Relaxed structures: I4/mcm W5Si3(110) on F-43m AlAs(110)

4 cells of W5Si3(110) on 6 of AlAs(110), with [001] along [1-1-1]; the film is strained by +2.3% and −0.4% in the plane and −0.6% along its normal. The learned potential PET-MAD placed the film on the substrate, for up to three pairs of terminations. DFT then relaxed up to 6 Å on each side of the interface, with the rest of the substrate held and the rest of the film rigid, and the same atoms of each slab alone.

The strained slab of I4/mcm W5Si3(110) alone (48 Si and 80 W atoms), relaxed in r2SCAN+rVV10:
128
Lattice="8.0146 5.6672 0 -8.0146 11.3344 0 0 0 25.6" pbc="T T F"
Si -3.072 4.483 6.577
Si -1.068 5.9 6.577
Si 0.935 7.317 6.577
Si 2.939 8.733 6.577
Si -7.079 10.15 6.577
Si -5.076 11.567 6.577
Si -3.072 12.984 6.577
Si -1.068 14.401 6.577
Si 1.938 3.775 7.521
Si 5.946 6.609 7.521
Si -4.073 8.025 7.521
Si -0.065 10.859 7.521
W 0.726 1.237 7.645
W -0.859 3.48 7.645
W 4.733 4.071 7.645
W 3.149 6.313 7.645
W -1.278 8.322 7.645
W -2.862 10.563 7.645
W 2.73 11.155 7.645
W 1.145 13.397 7.645
W 0.562 5.721 8.589
W -2.698 6.079 8.589
W 4.569 8.554 8.589
W 1.309 8.913 8.589
W -5.449 9.971 8.589
W -1.442 12.805 8.589
W -4.702 13.163 8.589
W -0.694 15.997 8.589
W -1.073 1.646 9.943
W 0.94 3.07 9.943
Si -1.416 4.266 9.941
W 2.935 4.479 9.943
W 4.947 5.904 9.943
Si 2.591 7.099 9.941
W -5.071 7.32 9.943
Si -0.72 7.533 9.94
W -3.076 8.73 9.943
W -1.064 10.154 9.943
Si 3.287 10.367 9.94
Si -3.42 11.35 9.941
W 0.931 11.563 9.943
Si -6.731 11.784 9.94
Si 0.588 14.183 9.941
Si -2.724 14.617 9.94
W 0.527 5.771 11.269
W -2.662 6.029 11.268
W 4.534 8.605 11.269
W 1.345 8.862 11.268
W -5.484 10.022 11.269
W -1.477 12.856 11.269
W -4.666 13.113 11.269
W -0.659 15.946 11.268
Si 1.937 3.774 12.204
Si 5.944 6.608 12.204
Si -4.074 8.025 12.204
Si -0.067 10.858 12.204
W 0.738 1.217 12.309
W -0.87 3.5 12.312
W 4.746 4.05 12.309
W 3.137 6.334 12.312
W -1.265 8.301 12.309
W -2.874 10.584 12.312
W 2.742 11.134 12.309
W 1.134 13.418 12.312
Si -3.072 4.484 13.302
Si -1.069 5.9 13.304
Si 0.935 7.318 13.302
Si 2.939 8.734 13.304
Si -7.079 10.151 13.304
Si -5.076 11.568 13.302
Si -3.072 12.984 13.304
Si -1.068 14.401 13.302
W 2.747 2.634 14.298
W 1.13 4.919 14.296
W 6.755 5.468 14.298
W -3.264 6.884 14.298
W 5.138 7.752 14.296
W -4.881 9.169 14.296
W 0.744 9.718 14.298
W -0.873 12.003 14.296
Si -0.066 2.355 14.38
Si 3.942 5.189 14.38
Si -2.069 9.439 14.38
Si 1.938 12.273 14.38
W -1.462 4.334 15.337
W 2.546 7.168 15.337
W -0.67 7.463 15.338
W 3.338 10.296 15.338
W -3.465 11.418 15.337
W -6.681 11.713 15.338
W 0.542 14.252 15.337
W -2.673 14.546 15.338
W -1.064 1.654 16.641
W 0.93 3.061 16.642
W 2.943 4.487 16.641
W 4.938 5.894 16.642
W -5.081 7.311 16.642
W -3.068 8.738 16.641
W -1.074 10.145 16.642
W 0.939 11.571 16.641
Si 0.558 5.718 16.65
Si -2.698 6.073 16.652
Si 4.565 8.551 16.65
Si 1.309 8.907 16.652
Si -5.453 9.968 16.65
Si -1.445 12.802 16.65
Si -4.702 13.157 16.652
Si -0.694 15.991 16.652
W -1.41 4.262 18.008
W 2.597 7.095 18.008
W -0.72 7.54 18.008
W 3.287 10.374 18.008
W -3.414 11.346 18.008
W -6.731 11.791 18.008
W 0.594 14.179 18.008
W -2.724 14.624 18.008
W 2.668 2.747 18.836
W 1.205 4.81 18.836
W 6.675 5.58 18.836
W -3.343 6.997 18.836
W 5.212 7.643 18.836
W -4.806 9.06 18.836
W 0.664 9.831 18.836
W -0.799 11.894 18.836
Si -0.068 2.355 19.079
Si 3.94 5.188 19.079
Si -2.071 9.438 19.079
Si 1.936 12.272 19.079
